Relaxed surfaces of Ba2Sb (I4/mmm)

Miller indices refer to the conventional cell with roughly a = 5.2 Å, c = 18.5 Å. A slab's termination, or an adsorbate's site, needn't be the most stable one. Unless it was free, the lattice is the bulk crystal's, which may come from another functional.

A (110) slab (16 Ba and 8 Sb atoms), relaxed in r2SCAN+rVV10:
24
Lattice="7.3466 0 0 -3.6733 9.4687 0 0 0 30.4931" pbc="T T F"
Ba 0.718 0 7.825
Sb 0.136 2.63 9.918
Ba 3.765 3.361 9.858
Ba 0.092 6.108 9.858
Sb 3.81 6.839 9.918
Ba 5.534 0 11.255
Ba 1.873 0 11.708
Sb 3.8 2.519 13.39
Ba 0.1 3.413 13.446
Ba 3.773 6.056 13.446
Sb 0.127 6.95 13.39
Ba 5.689 0 15.114
Ba 2.016 0 15.379
Ba 3.773 3.413 17.047
Ba 0.1 6.056 17.047
Sb 0.127 2.519 17.103
Sb 3.8 6.95 17.103
Ba 5.546 0 18.785
Ba 1.861 0 19.238
Sb 3.81 2.63 20.575
Ba 0.092 3.361 20.635
Ba 3.765 6.108 20.635
Sb 0.136 6.839 20.575
Ba 4.392 0 22.668

A (110) slab (24 Ba and 12 Sb atoms), relaxed in r2SCAN+rVV10:
36
Lattice="7.3466 0 0 -3.6733 9.4687 0 0 0 37.8397" pbc="T T F"
Ba 0.66 0 7.812
Sb 0.104 2.627 9.918
Ba 3.741 3.364 9.864
Ba 0.068 6.105 9.864
Sb 3.777 6.842 9.918
Ba 5.513 0 11.263
Ba 1.859 0 11.672
Sb 3.761 2.519 13.392
Sb 0.088 6.949 13.392
Ba 0.057 3.416 13.454
Ba 3.73 6.053 13.454
Ba 5.616 0 15.156
Ba 1.964 0 15.319
Sb 0.066 2.535 17.085
Ba 3.739 3.41 17.093
Ba 0.066 6.058 17.093
Sb 3.739 6.933 17.085
Ba 5.532 0 18.867
Ba 1.859 0 18.973
Ba 0.066 3.41 20.747
Ba 3.739 6.058 20.747
Sb 3.739 2.535 20.755
Sb 0.066 6.933 20.755
Ba 5.638 0 22.521
Ba 1.942 0 22.684
Sb 0.088 2.519 24.447
Ba 3.73 3.416 24.386
Ba 0.057 6.053 24.386
Sb 3.761 6.949 24.447
Ba 5.533 0 26.168
Ba 1.84 0 26.577
Sb 3.777 2.627 27.922
Sb 0.104 6.842 27.922
Ba 0.068 3.364 27.976
Ba 3.741 6.105 27.976
Ba 4.333 0 30.028

A (101) slab (24 Ba and 12 Sb atoms), relaxed in r2SCAN+rVV10:
36
Lattice="5.1948 0 0 0 19.6371 0 0 0 30.8292" pbc="T T F"
Ba 0 17.919 6.818
Ba 2.597 3.856 9.083
Ba 0 13.732 9.092
Ba 0 9.372 9.637
Ba 2.597 19.479 9.949
Sb 2.597 7.089 10.005
Sb 0 16.983 10.009
Sb 2.597 12.212 10.894
Sb 0 2.416 10.992
Ba 0 5.81 12.152
Ba 2.597 15.622 12.156
Ba 2.597 9.2 12.744
Ba 0 18.984 12.862
Ba 2.597 2.582 13.749
Ba 0 12.371 13.701
Sb 2.597 5.983 14.841
Sb 0 15.774 14.855
Ba 0 8.444 15.413
Ba 2.597 18.263 15.417
Sb 0 1.087 15.988
Sb 2.597 10.933 15.974
Ba 0 4.488 17.08
Ba 2.597 14.336 17.128
Ba 2.597 7.723 17.967
Ba 0 17.507 18.085
Ba 2.597 1.26 18.677
Ba 0 11.085 18.673
Sb 2.597 4.654 19.837
Sb 0 14.495 19.935
Sb 2.597 9.724 20.82
Sb 0 19.618 20.824
Ba 0 7.228 20.881
Ba 2.597 17.335 21.192
Ba 0 3.214 21.747
Ba 2.597 12.975 21.737
Ba 2.597 8.788 24.012

A (001) slab (8 Ba and 4 Sb atoms), relaxed in r2SCAN+rVV10:
12
Lattice="5.1948 0 0 0 5.1948 0 0 0 32.0971" pbc="T T F"
Ba 0 0 7.958
Sb 2.597 2.597 8.774
Ba 2.597 0 11.293
Ba 0 2.597 11.293
Sb 2.597 2.597 13.856
Ba 0 0 14.725
Ba 2.597 2.597 17.372
Sb 0 0 18.241
Ba 2.597 0 20.804
Ba 0 2.597 20.804
Sb 0 0 23.323
Ba 2.597 2.597 24.14

A (213) slab (40 Ba and 20 Sb atoms), relaxed in r2SCAN+rVV10:
60
Lattice="11.6159 0 0 -2.3232 20.1793 0 0 0 26.7011" pbc="T T F"
Ba 7.973 19.815 7.698
Ba -0.887 15.847 8.231
Ba 0.12 5.566 8.391
Ba 0.631 9.585 8.597
Ba -0.035 19.687 8.828
Sb 3.188 6.936 8.988
Sb 2.256 17.047 9.071
Sb 0.219 2.353 9.389
Sb -0.831 12.66 9.397
Ba 3.745 20.108 9.707
Ba 4.6 9.94 9.817
Ba 6.872 6.528 10.234
Ba 5.731 16.634 10.235
Ba 3.455 3.703 10.301
Ba 2.363 13.798 10.257
Ba 8.21 10.718 10.533
Sb 9.219 17.854 10.828
Sb 10.365 7.664 10.897
Ba 9.291 0.606 11.108
Sb 6.911 3.239 11.444
Sb 5.778 13.267 11.377
Ba 9.345 14.509 12.206
Ba 0.026 10.89 12.267
Ba 1.085 0.808 12.426
Ba 10.496 4.381 12.381
Ba 2.272 7.328 12.351
Ba 1.158 17.436 12.378
Sb 5.805 8.537 12.938
Sb 4.646 18.633 12.998
Ba 4.639 1.175 13.261
Ba 3.492 11.322 13.44
Sb 1.162 14.043 13.703
Sb 2.326 3.96 13.763
Ba 9.252 8.116 14.32
Ba 7.046 11.688 14.275
Ba 4.65 15.24 14.323
Ba 8.105 1.607 14.434
Ba 5.859 5.169 14.35
Ba 8.079 18.167 14.495
Sb 1.22 9.258 15.257
Sb 0.03 19.409 15.324
Ba -1.16 11.891 15.594
Sb 9.382 4.833 15.805
Sb 8.205 14.822 15.873
Ba -0.079 1.779 16.168
Ba 4.676 8.794 16.4
Ba 3.445 18.878 16.444
Ba 1.259 5.969 16.467
Ba 0.077 16.042 16.466
Ba 3.532 2.557 16.884
Ba 2.062 12.568 16.994
Sb 7.913 10.144 17.313
Sb 6.639 20.016 17.305
Sb 3.552 15.629 17.63
Sb 4.943 5.561 17.713
Ba 5.843 12.989 17.873
Ba 7.5 2.911 18.105
Ba 8.012 6.931 18.31
Ba 6.695 16.829 18.47
Ba 9.45 12.861 19.003

A (101) slab (12 Ba and 6 Sb atoms), relaxed in r2SCAN+rVV10 with the first 6 atoms held:
18
Lattice="5.1948 0 0 -2.5974 9.8185 0 0 0 29.926" pbc="T T F"
Ba 2.597 9.131 12.91
Ba 2.597 2.605 13.813
Sb 2.597 5.999 14.744
Ba 0 8.444 15.415
Sb 0 1.071 16.085
Ba 0 4.465 17.016
Ba 2.597 9.253 7.113
Ba 2.597 3.828 9.065
Sb 2.597 7.244 9.876
Ba 0 9.706 10.198
Sb 0 2.441 11.031
Ba 0 5.844 12.05
Ba 2.597 7.626 18.052
Ba 2.597 1.199 18.71
Sb 2.597 4.616 19.875
Sb 2.597 9.677 20.823
Ba 0 7.394 21.171
Ba 0 3.092 21.653

A (213) slab (20 Ba and 10 Sb atoms), relaxed in r2SCAN+rVV10 with the first 11 atoms held:
30
Lattice="10.1563 0 0 1.3285 11.5397 0 0 0 26.612" pbc="T T F"
Sb 7.793 7.288 11.385
Ba 6.973 10.89 12.171
Ba 9.492 1.246 12.26
Ba 3.183 3.141 12.35
Sb 2.364 6.743 13.136
Ba 9.492 4.754 13.351
Sb 6.464 2.764 13.565
Ba 5.645 6.366 14.352
Ba 9.492 8.261 14.441
Ba 3.183 10.157 14.53
Sb 1.035 2.219 15.316
Ba 1.581 10.153 7.692
Ba 4.554 0.896 8.253
Ba 0.799 2.218 8.667
Sb 3.693 4.171 9.059
Sb 7.848 0.48 9.271
Ba 0.804 5.99 9.794
Ba 6.955 3.919 10.184
Ba 4.451 7.567 10.289
Sb 3.657 11.206 10.783
Ba 10.671 9.329 11.126
Sb 6.461 9.857 15.801
Ba 8.327 0.128 15.996
Ba 4.41 1.944 16.366
Ba 1.938 5.574 16.521
Ba 8.085 3.736 16.95
Sb 1.155 8.924 17.312
Sb 5.236 5.446 17.708
Ba 8.157 7.684 18.053
Ba 4.273 8.656 18.371

A (111) slab (24 Ba and 12 Sb atoms), relaxed in r2SCAN+rVV10:
36
Lattice="7.3466 0 0 -3.6733 19.2904 0 0 0 26.6182" pbc="T T F"
Ba 7.237 0.38 7.768
Sb -0.099 12.545 8.685
Ba 3.572 13.323 8.71
Ba -0.1 15.962 9.183
Sb 3.574 16.696 9.4
Ba 1.761 9.69 9.46
Ba 5.385 9.694 9.465
Sb -0.1 2.528 10.379
Ba 3.573 3.309 10.402
Ba -0.101 5.931 11.032
Sb 3.573 6.818 11.019
Ba -1.917 18.956 11.445
Ba 1.717 18.957 11.447
Sb 3.573 11.711 11.934
Ba -0.099 12.616 12.187
Ba 3.574 15.221 12.66
Sb -0.1 16.117 12.859
Ba 1.735 8.946 13.307
Ba 5.408 8.945 13.311
Sb 3.573 1.775 13.759
Ba -0.1 2.671 13.958
Ba 3.574 5.276 14.431
Sb -0.1 6.181 14.684
Ba -1.917 18.225 15.174
Ba 1.717 18.225 15.172
Sb -0.1 11.074 15.6
Ba 3.573 11.96 15.586
Ba -0.101 14.583 16.217
Sb 3.574 15.364 16.239
Sb -0.1 1.195 17.218
Ba 1.712 8.198 17.153
Ba 5.434 8.202 17.158
Ba 3.573 1.929 17.435
Ba -0.101 4.569 17.908
Sb 3.574 5.347 17.933
Ba 3.564 17.511 18.85

A (103) slab (16 Ba and 8 Sb atoms), relaxed in r2SCAN+rVV10 with the first 9 atoms held:
24
Lattice="5.1948 0 0 -2.5974 12.2628 0 0 0 31.6809" pbc="T T F"
Sb 2.597 10.919 13.522
Ba 2.597 7.311 13.917
Sb 2.597 3.703 14.311
Ba 0 1.374 15.758
Ba 0 5.661 15.922
Ba 0 9.948 16.086
Sb 2.597 7.618 17.533
Ba 2.597 4.01 17.928
Sb 2.597 0.402 18.323
Ba 2.597 0.738 7.497
Ba 2.597 4.462 8.381
Sb 0 2.132 9.416
Ba 2.597 10.29 9.449
Sb 2.597 6.953 10.514
Ba 0 8.991 11.817
Ba 0 4.682 11.882
Ba 2.597 0.92 11.972
Ba 2.597 10.406 19.748
Ba 0 6.595 19.934
Ba 0 2.473 20.201
Sb 2.597 4.427 21.42
Sb 0 9.249 22.104
Ba 2.597 0.406 22.283
Ba 2.597 7.37 23.242

A (103) slab (32 Ba and 16 Sb atoms), relaxed in r2SCAN+rVV10 with the first 18 atoms held:
48
Lattice="5.1948 0 0 0 24.5255 0 0 0 31.8447" pbc="T T F"
Sb 2.597 10.919 13.522
Sb 0 23.182 13.522
Ba 2.597 7.311 13.917
Ba 0 19.574 13.917
Sb 2.597 3.703 14.311
Sb 0 15.966 14.311
Ba 0 1.374 15.758
Ba 2.597 13.637 15.758
Ba 0 5.661 15.922
Ba 2.597 17.924 15.922
Ba 0 9.948 16.086
Ba 2.597 22.21 16.086
Sb 2.597 7.618 17.533
Sb 0 19.881 17.533
Ba 2.597 4.01 17.928
Ba 0 16.273 17.928
Sb 2.597 0.402 18.323
Sb 0 12.665 18.323
Ba 2.597 0.76 7.522
Ba 2.597 4.484 8.39
Ba 0 16.207 8.579
Ba 0 22.382 9.247
Sb 0 2.143 9.415
Ba 2.597 10.914 9.526
Sb 2.597 14.346 9.738
Sb 2.597 7.025 10.46
Sb 0 19.127 10.463
Ba 0 8.931 11.728
Ba 2.597 21.245 11.773
Ba 0 4.696 11.868
Ba 2.597 16.999 11.915
Ba 2.597 0.884 11.958
Ba 0 13.198 12.083
Ba 2.597 10.386 19.762
Ba 0 6.586 19.929
Ba 0 22.7 19.887
Ba 2.597 18.889 19.977
Ba 0 2.34 20.072
Ba 2.597 14.653 20.117
Sb 2.597 4.457 21.382
Sb 0 16.559 21.385
Sb 0 9.238 22.107
Ba 0 12.671 22.318
Sb 2.597 21.441 22.43
Ba 2.597 1.202 22.598
Ba 2.597 7.378 23.266
Ba 0 19.1 23.455
Ba 0 22.824 24.323

A (312) slab (28 Ba and 14 Sb atoms), relaxed in r2SCAN+rVV10:
42
Lattice="10.1563 0 0 4.8421 15.5441 0 0 0 26.2632" pbc="T T F"
Ba 6.154 12.947 7.816
Ba 8.123 5.202 8.168
Sb 2.464 0.673 8.252
Ba 10.633 9.055 8.336
Ba 5.491 1.876 8.779
Sb 3.643 10.265 8.842
Ba 6.509 8.453 9.312
Ba 9.595 0.811 9.566
Sb 8.53 11.433 9.739
Ba 1.951 3.915 9.807
Sb 5.214 5.184 10.28
Ba 11.77 12.718 10.258
Sb 9.865 6.774 10.972
Ba 8.002 14.832 11.37
Ba 8.214 3.64 11.541
Ba 5.453 11.434 11.497
Ba 2.997 7.986 11.722
Sb 6.519 0.476 11.818
Sb 1.082 2.058 12.739
Ba 9.284 10.042 12.864
Ba 6.835 6.677 13.132
Ba 14.334 14.449 13.132
Ba 4.385 3.312 13.4
Sb 12.588 11.296 13.524
Sb 7.15 12.878 14.445
Ba 10.673 5.368 14.541
Ba 5.456 9.714 14.722
Ba 8.217 1.92 14.766
Ba 10.51 14.066 14.894
Sb 3.805 6.58 15.291
Ba 1.9 0.636 16.005
Sb 8.456 8.17 15.984
Sb 5.14 1.921 16.525
Ba 11.719 9.438 16.457
Ba 4.075 12.543 16.697
Ba 7.161 4.901 16.951
Sb 10.027 3.089 17.421
Ba 8.179 11.478 17.485
Ba 3.036 4.299 17.927
Sb 11.206 12.681 18.012
Ba 5.547 8.152 18.095
Ba 7.516 0.407 18.447

A (301) slab (24 Ba and 12 Sb atoms), relaxed in r2SCAN+rVV10 with the first 14 atoms held:
36
Lattice="5.1948 0 0 -2.5974 28.5247 0 0 0 25.8356" pbc="T T F"
Ba 0 6.029 11.038
Ba 2.597 9.429 11.349
Ba 0 12.829 11.66
Sb 0 16.334 11.98
Ba 2.597 18.859 12.211
Sb 0 21.384 12.442
Ba 0 24.888 12.762
Ba 2.597 28.288 13.073
Ba 2.597 3.163 13.384
Sb 2.597 6.668 13.705
Ba 0 9.193 13.935
Sb 2.597 11.718 14.166
Ba 2.597 15.222 14.487
Ba 0 18.622 14.798
Ba 2.597 28.044 7.562
Ba 0 9.67 8.247
Ba 2.597 3.662 8.421
Sb 2.597 7.096 8.868
Ba 0 19.089 9.172
Sb 2.597 12.084 9.297
Ba 2.597 15.461 9.61
Ba 2.597 22.563 10.263
Ba 0 28.396 10.29
Sb 2.597 25.993 10.402
Sb 0 2.411 10.472
Ba 2.597 21.899 15.142
Sb 0 2.134 15.552
Sb 2.597 25.554 15.553
Ba 0 5.511 15.895
Ba 0 28.409 16.273
Ba 0 12.581 16.533
Sb 0 15.953 16.85
Ba 2.597 8.99 16.977
Sb 0 20.879 17.337
Ba 0 24.244 17.543
Ba 2.597 18.291 17.921

A (314) slab (28 Ba and 14 Sb atoms), relaxed in r2SCAN+rVV10 with the first 18 atoms held:
42
Lattice="10.1563 0 0 2.6571 16.2111 0 0 0 27.8725" pbc="T T F"
Ba 5.645 12.392 11.869
Sb 5.136 4.152 12.158
Ba 8.163 6.153 12.213
Ba 9.492 14.258 12.213
Sb 11.191 8.154 12.268
Ba 3.183 16.125 12.556
Ba 4.316 7.616 13.421
Sb 6.464 15.587 13.71
Ba 6.835 1.377 13.765
Sb 9.863 3.377 13.82
Ba 8.163 9.482 13.765
Ba 12.011 11.349 14.108
Ba 2.988 2.84 14.973
Ba 6.835 4.706 15.317
Sb 5.136 10.811 15.262
Ba 8.163 12.812 15.317
Sb 11.191 14.812 15.372
Ba 10.682 6.572 15.66
Ba 4.547 14.393 8.275
Ba 10.796 15.282 8.699
Sb 7.68 13.874 9.287
Sb 0.941 1.282 9.372
Ba 3.15 9.54 9.85
Ba 9.172 10.755 10.021
Ba 8.187 2.92 10.202
Ba 4.26 0.952 10.495
Sb 2.316 12.848 10.637
Sb 6.289 9.046 10.888
Ba 1.778 4.543 11.136
Ba 4.383 14.401 16.429
Sb 9.93 9.993 16.765
Ba 6.994 8.021 16.912
Ba 9.359 1.785 17.034
Sb 3.851 6.078 17.001
Ba 8.056 15.913 17.232
Ba 3.09 9.442 17.791
Sb 2.479 1.403 18.101
Sb 8.471 5.093 18.406
Ba 5.381 3.311 18.802
Ba 7.398 11.288 18.774
Ba 1.617 4.53 19.348
Ba 5.996 6.797 20.237

A (305) slab (28 Ba and 14 Sb atoms), relaxed in r2SCAN+rVV10 with the first 17 atoms held:
42
Lattice="5.1948 0 0 -2.5974 31.2342 0 0 0 28.709" pbc="T T F"
Sb 2.597 3.066 12.513
Ba 0 9.556 12.624
Ba 0 16.143 12.78
Ba 0 22.729 12.935
Sb 2.597 29.22 13.046
Ba 0 5.371 13.567
Sb 0 12.757 14.088
Ba 2.597 19.248 14.199
Ba 2.597 25.834 14.355
Ba 0 1.186 14.51
Sb 2.597 7.677 14.621
Ba 2.597 15.063 15.142
Sb 2.597 22.449 15.663
Ba 0 28.939 15.774
Ba 2.597 4.291 15.929
Ba 2.597 10.878 16.085
Sb 0 17.369 16.196
Ba 0 16.338 6.656
Ba 2.597 26.056 8.188
Ba 0 11.378 8.421
Sb 0 14.689 9.537
Ba 2.597 21.227 9.675
Ba 2.597 17.157 9.969
Sb 2.597 9.962 10.101
Ba 2.597 6.556 10.805
Sb 2.597 24.4 11.079
Sb 0 19.532 11.406
Ba 0 31.051 11.35
Ba 2.597 13.099 11.494
Ba 0 26.93 11.498
Ba 0 7.361 17.212
Ba 0 20.6 17.251
Sb 2.597 0.914 17.385
Ba 0 24.899 17.459
Sb 2.597 27.239 17.531
Ba 0 14.285 17.768
Sb 0 10.486 18.883
Ba 2.597 30.321 18.88
Ba 0 3.328 18.993
Sb 2.597 5.634 19.067
Ba 2.597 12.323 20.425
Ba 2.597 8.552 20.505

A (305) slab (44 Ba and 22 Sb atoms), relaxed in r2SCAN+rVV10 with the first 17 atoms held:
66
Lattice="5.1948 0 0 -2.5974 31.2342 0 0 0 35.0083" pbc="T T F"
Sb 2.597 22.449 15.663
Ba 0 28.939 15.774
Ba 2.597 4.291 15.929
Ba 2.597 10.878 16.085
Sb 0 17.369 16.196
Ba 0 24.754 16.717
Sb 2.597 0.906 17.237
Ba 0 7.397 17.349
Ba 0 13.983 17.504
Ba 0 20.569 17.659
Sb 2.597 27.06 17.771
Ba 0 3.212 18.292
Sb 0 10.597 18.812
Ba 2.597 17.088 18.924
Ba 2.597 23.674 19.079
Ba 2.597 30.261 19.234
Sb 2.597 5.517 19.346
Ba 0 16.039 6.57
Ba 2.597 25.98 8.178
Ba 0 11.401 8.456
Sb 0 14.704 9.593
Ba 2.597 21.297 9.703
Ba 2.597 17.177 9.885
Sb 2.597 10.013 10.145
Ba 2.597 6.674 10.818
Sb 2.597 24.414 11.111
Ba 0 31.028 11.328
Sb 0 19.563 11.394
Ba 0 26.907 11.507
Ba 2.597 13.129 11.583
Sb 2.597 2.907 12.672
Ba 0 9.495 12.666
Ba 0 16.23 12.765
Ba 0 22.739 13.022
Sb 2.597 29.248 12.977
Ba 0 5.115 13.315
Ba 2.597 19.227 14.125
Sb 0 12.768 14.172
Ba 2.597 25.911 14.301
Sb 2.597 7.597 14.485
Ba 0 1.172 14.584
Ba 2.597 15.042 15.273
Ba 2.597 12.951 19.772
Ba 0 26.78 20.404
Sb 2.597 20.332 20.546
Ba 2.597 1.943 20.785
Ba 2.597 8.73 20.888
Sb 0 15.243 20.879
Ba 0 22.699 21.556
Ba 0 5.195 21.948
Sb 0 29.916 22.126
Ba 0 11.668 22.286
Sb 2.597 25.006 22.276
Ba 0 18.527 22.483
Ba 2.597 14.886 23.452
Ba 2.597 28.086 23.616
Sb 0 8.388 23.657
Ba 0 1.219 23.822
Sb 2.597 3.532 23.833
Ba 2.597 21.972 24.103
Ba 2.597 6.582 25.176
Sb 2.597 18.03 25.231
Ba 2.597 10.866 25.348
Sb 0 13.16 25.352
Ba 0 19.904 26.75
Ba 0 16.093 26.783

A (316) slab (32 Ba and 16 Sb atoms), relaxed in r2SCAN+rVV10 with the first 20 atoms held:
48
Lattice="12.5348 0 0 -3.9233 13.9893 0 0 0 28.6765" pbc="T T F"
Ba 5.65 6.167 12.033
Ba 4.732 10.59 12.272
Sb -1.915 12.753 12.439
Ba 9.844 6.479 12.881
Ba 1.615 13.474 12.881
Sb 9.068 0.205 13.323
Ba 2.421 2.368 13.491
Ba 1.503 6.791 13.729
Sb 7.39 8.954 13.896
Ba 6.614 2.68 14.338
Ba -1.615 9.675 14.338
Sb 1.915 10.395 14.78
Ba 7.803 12.558 14.948
Ba 10.808 2.992 15.186
Sb 4.161 5.155 15.354
Ba 7.691 5.875 15.795
Ba -0.538 12.87 15.795
Sb -1.314 6.596 16.237
Ba 4.574 8.759 16.405
Ba 3.655 13.182 16.643
Ba 10.291 3.907 8.08
Ba 5.672 8.412 8.375
Sb 6.262 11.546 9.316
Ba 2.581 4.198 9.609
Sb 8.5 6.538 9.575
Ba -0.433 6.901 9.611
Ba 3.812 13.901 9.581
Sb 2.956 7.638 10.446
Ba 8.901 9.999 10.776
Ba 11.726 0.321 10.901
Sb 5.188 2.582 11.143
Ba 0.812 10.383 11.136
Ba 8.59 3.328 11.321
Sb -0.291 3.97 11.687
Sb 0.894 1.402 16.936
Ba 8.728 8.954 17.32
Sb 7.929 2.725 17.574
Ba 1.522 5.063 17.745
Ba 4.47 1.915 17.801
Ba 0.48 9.301 17.964
Sb 6.346 11.685 18.314
Ba 5.632 5.414 18.891
Sb 0.827 12.674 18.948
Ba 10.546 1.141 18.999
Ba -2.629 12.605 19.213
Sb 3.306 7.92 19.542
Ba 3.351 11.256 20.476
Ba 6.454 9.099 20.607

A (316) slab (48 Ba and 24 Sb atoms), relaxed in r2SCAN+rVV10 with the first 20 atoms held:
72
Lattice="12.5348 0 0 -3.9233 13.9893 0 0 0 34.5053" pbc="T T F"
Ba 7.803 12.558 14.948
Ba 10.808 2.992 15.186
Sb 4.161 5.155 15.354
Ba 7.691 5.875 15.795
Ba -0.538 12.87 15.795
Sb -1.314 6.596 16.237
Ba 4.574 8.759 16.405
Ba 3.655 13.182 16.643
Sb 0.932 1.355 16.811
Ba 4.462 2.076 17.253
Ba 8.767 9.071 17.253
Sb 7.991 2.797 17.695
Ba 1.344 4.96 17.862
Ba 0.426 9.383 18.1
Sb 6.314 11.546 18.268
Ba 5.538 5.272 18.71
Ba -2.691 12.266 18.71
Sb 0.839 12.987 19.152
Ba 10.65 1.16 19.319
Ba 9.732 5.584 19.557
Ba 10.368 3.905 8.099
Ba 5.692 8.402 8.416
Sb 6.278 11.533 9.355
Ba -0.379 6.951 9.5
Ba 2.614 4.248 9.604
Sb 8.55 6.538 9.561
Ba 3.848 13.876 9.559
Sb 2.997 7.648 10.485
Ba 8.896 9.972 10.822
Ba 11.744 0.313 10.893
Sb 5.198 2.675 11.151
Ba 0.844 10.361 11.216
Ba 8.582 3.32 11.291
Sb -0.272 3.972 11.629
Ba 5.721 6.173 12.127
Ba 4.721 10.668 12.353
Sb -1.968 12.707 12.522
Ba 1.456 13.63 12.741
Ba 9.974 6.451 12.793
Sb 9.028 0.239 13.247
Ba 2.369 2.363 13.501
Ba 1.511 6.805 13.685
Sb 7.416 8.939 13.94
Ba 6.625 2.664 14.38
Ba -1.58 9.712 14.358
Sb 1.911 10.403 14.707
Sb 3.107 7.727 19.763
Ba 6.627 8.416 20.066
Ba 2.183 1.521 20.241
Sb -2.396 9.172 20.553
Ba 3.483 11.365 20.843
Ba 6.497 1.792 20.95
Sb -0.13 3.954 21.343
Ba 7.52 11.624 21.643
Ba 3.6 4.58 21.87
Sb 7.034 5.422 21.974
Ba 0.356 7.567 22.188
Ba -0.771 11.943 22.335
Sb 9.093 0.198 22.755
Ba 4.478 7.864 23.057
Sb 3.579 1.46 23.413
Ba 9.713 3.853 23.622
Ba 0.117 0.685 23.655
Ba 8.753 8.108 23.733
Sb 1.991 10.482 24.066
Ba 1.236 4.215 24.733
Sb 9.006 11.453 24.755
Ba 2.28 13.885 24.8
Ba 5.576 11.452 25.131
Sb -0.986 6.761 25.355
Ba -0.936 10.104 26.247
Ba 2.177 7.908 26.367

A (215) slab (24 Ba and 12 Sb atoms), relaxed in r2SCAN+rVV10 with the first 15 atoms held:
36
Lattice="11.6159 0 0 -5.808 11.1081 0 0 0 28.0724" pbc="T T F"
Ba 8.131 2.556 11.861
Ba -2.323 6.681 12.056
Ba -1.162 10.806 12.251
Sb 0 3.912 12.391
Ba 1.162 7.288 13.046
Sb 2.323 10.664 13.701
Ba 3.485 3.771 13.841
Ba 4.646 7.896 14.036
Ba 0 0.912 14.231
Sb 6.97 5.127 14.372
Ba -3.485 8.503 15.026
Sb 3.485 0.771 15.681
Ba -1.162 4.985 15.821
Ba 0 9.11 16.017
Ba 6.97 2.127 16.212
Ba 6.514 3.738 7.779
Ba 0.202 11.079 8.261
Sb 9.098 1.549 8.653
Ba -1.317 4.863 8.902
Ba 2.383 5.345 9.732
Sb 0.171 8.14 9.846
Ba 0.984 1.429 9.992
Sb 4.585 2.602 10.378
Ba 3.52 9.633 10.42
Ba 6.027 6.184 10.986
Sb -4.684 9.54 11.81
Sb 2.381 6.361 16.264
Ba 3.308 9.96 17.257
Sb -1.011 2.03 17.612
Ba 5.785 6.223 17.593
Ba 2.462 3.339 18.036
Sb -2.475 7.54 18.248
Ba -4.495 10.476 18.265
Ba -0.797 11.084 19.247
Sb 5.771 3.278 19.265
Ba 8.943 4.262 19.726

A (112) slab (20 Ba and 10 Sb atoms), relaxed in r2SCAN+rVV10:
30
Lattice="7.3466 0 0 0 10.1563 0 0 0 31.0892" pbc="T T F"
Sb 0 2.335 8.179
Ba 3.673 3.187 8.376
Ba 1.869 9.607 8.472
Ba 5.478 9.607 8.472
Ba 0 5.554 9.349
Sb 3.673 6.484 9.503
Sb 3.673 1.008 11.267
Ba 0 1.816 11.681
Ba 1.85 8.166 12.073
Ba 5.496 8.166 12.073
Ba 3.673 4.311 12.631
Sb 0 5.141 12.934
Sb 0 9.86 14.756
Ba 3.673 0.514 15.063
Ba 1.837 6.835 15.545
Ba 5.51 6.835 15.545
Ba 0 2.999 16.026
Sb 3.673 3.81 16.334
Sb 3.673 8.529 18.156
Ba 0 9.359 18.458
Ba 1.823 5.504 19.016
Ba 5.523 5.504 19.016
Ba 3.673 1.697 19.408
Sb 0 2.506 19.822
Sb 0 7.186 21.586
Ba 3.673 8.116 21.74
Ba 1.805 4.063 22.617
Ba 5.542 4.063 22.617
Ba 0 0.327 22.713
Sb 3.673 1.178 22.911

A (314) slab (28 Ba and 14 Sb atoms), relaxed in r2SCAN+rVV10 with the first 16 atoms held:
42
Lattice="10.1563 0 0 2.6571 16.2111 0 0 0 26.3757" pbc="T T F"
Ba 8.163 6.153 11.059
Sb 11.191 8.154 11.114
Ba 9.492 14.258 11.059
Ba 3.183 16.125 11.402
Ba 4.316 7.616 12.268
Ba 6.835 1.377 12.611
Ba 8.163 9.482 12.611
Sb 6.464 15.587 12.556
Sb 9.863 3.377 12.666
Ba 12.011 11.349 12.954
Ba 2.988 2.84 13.82
Sb 5.136 10.811 14.108
Ba 6.835 4.706 14.163
Ba 8.163 12.812 14.163
Sb 11.191 14.812 14.218
Ba 10.682 6.572 14.506
Ba 11.605 14.999 7.472
Ba 9.118 7.485 7.798
Sb 8.232 14.136 8.008
Sb 0.89 1.428 8.365
Ba 3.206 9.591 8.684
Ba 9.485 11.118 8.892
Ba 4.152 0.815 9.151
Ba 8.206 2.937 9.16
Sb 6.532 9.021 9.574
Sb 2.39 12.752 9.838
Ba 1.798 4.473 9.951
Ba 5.821 12.595 10.382
Sb 5.146 4.062 11.064
Ba 4.384 14.436 15.141
Sb 3.83 6.034 15.732
Sb 9.842 10.064 15.771
Ba 9.395 1.768 15.895
Ba 7.935 15.965 16.092
Ba 7.039 7.92 16.369
Ba 3.05 9.362 16.552
Sb 2.518 1.493 17.021
Sb 8.651 4.995 17.107
Ba 11.027 13.007 17.204
Ba 6.61 11.697 17.374
Ba 5.517 3.543 17.653
Ba 1.61 4.551 18.138

A (100) slab (20 Ba and 10 Sb atoms), relaxed in r2SCAN+rVV10:
30
Lattice="5.1948 0 0 0 18.9375 0 0 0 26.1896" pbc="T T F"
Ba 0 9.469 7.243
Ba 0 0 7.49
Ba 2.597 3.652 8.146
Sb 2.597 7.016 8.106
Sb 2.597 11.922 8.106
Ba 2.597 15.286 8.146
Ba 2.597 0 10.399
Sb 0 2.526 10.398
Ba 2.597 9.469 10.39
Sb 0 16.411 10.398
Ba 0 6.19 10.463
Ba 0 12.748 10.463
Ba 0 0 13.095
Ba 2.597 3.448 13.095
Sb 2.597 6.945 13.095
Ba 0 9.469 13.095
Sb 2.597 11.992 13.095
Ba 2.597 15.489 13.095
Ba 0 6.19 15.726
Ba 0 12.748 15.726
Ba 2.597 0 15.791
Sb 0 2.526 15.792
Ba 2.597 9.469 15.8
Sb 0 16.411 15.792
Ba 2.597 3.652 18.044
Ba 2.597 15.286 18.044
Sb 2.597 7.016 18.084
Sb 2.597 11.922 18.084
Ba 0 0 18.699
Ba 0 9.469 18.947
